Relaxed point defects in HgTe3Cd2 (P3m1)

Each is one defect in a periodic cell, named by the atoms that it adds and removes. Nearby atoms may have rearranged, and its site needn't be the most stable one. Unless it was free, the lattice is the bulk crystal's, which may come from another functional.

One Cd vacancy (Cd23Hg12Te36), relaxed in r2SCAN+rVV10:
71
Lattice="0 0 11.282 13.8372 7.9889 0 -13.8372 7.9889 0" pbc="T T T"
Hg 0 7.901 0.004
Hg -9.301 8.033 0.004
Hg 9.301 8.033 0.004
Hg 0 0 0.223
Hg -2.306 3.994 0.223
Hg 2.306 3.994 0.223
Te -6.891 3.985 2.826
Te 6.891 3.985 2.826
Te -9.256 8.007 2.833
Te -4.591 7.97 2.826
Te 0 7.952 2.833
Te 4.591 7.97 2.826
Te 9.256 8.007 2.833
Te -2.3 12.012 2.826
Te 2.3 12.012 2.826
Te 0 0.314 2.968
Te -2.035 3.838 2.968
Te 2.035 3.838 2.968
Cd -4.488 2.739 3.706
Cd 4.488 2.739 3.706
Cd -2.31 6.512 3.706
Cd 2.31 6.512 3.706
Cd -6.937 6.668 3.731
Cd 6.937 6.668 3.731
Cd 0 10.63 3.731
Cd -4.612 10.652 3.743
Cd 4.612 10.652 3.743
Cd -2.178 14.716 3.706
Cd 2.178 14.716 3.706
Te 0 2.663 6.303
Te -6.9 6.647 6.577
Te -2.277 6.648 6.568
Te 2.277 6.648 6.568
Te 6.9 6.647 6.577
Te -11.525 6.687 6.568
Te 11.525 6.687 6.568
Te -9.247 10.632 6.568
Te 9.247 10.632 6.568
Te -4.612 10.652 6.581
Te 0 10.674 6.577
Te 4.612 10.652 6.581
Cd -2.191 1.398 7.482
Cd 2.191 1.398 7.482
Cd 0 5.192 7.482
Cd -9.231 5.34 7.506
Cd -4.574 5.304 7.502
Cd 4.574 5.304 7.502
Cd 9.231 5.34 7.506
Cd -6.933 9.319 7.506
Cd -2.297 9.309 7.506
Cd 2.297 9.309 7.506
Cd 6.933 9.319 7.506
Cd 0 13.359 7.502
Te -2.246 1.366 10.329
Te 2.246 1.366 10.329
Te -9.226 5.342 10.34
Te -4.569 5.301 10.347
Te 0 5.256 10.329
Te 4.569 5.301 10.347
Te 9.226 5.342 10.34
Te -6.933 9.313 10.34
Te -2.293 9.311 10.34
Te 2.293 9.311 10.34
Te 6.933 9.313 10.34
Te 0 13.365 10.347
Hg -6.909 4.006 11.274
Hg 6.909 4.006 11.274
Hg -4.617 7.974 11.274
Hg 4.617 7.974 11.274
Hg -2.291 11.986 11.274
Hg 2.291 11.986 11.274
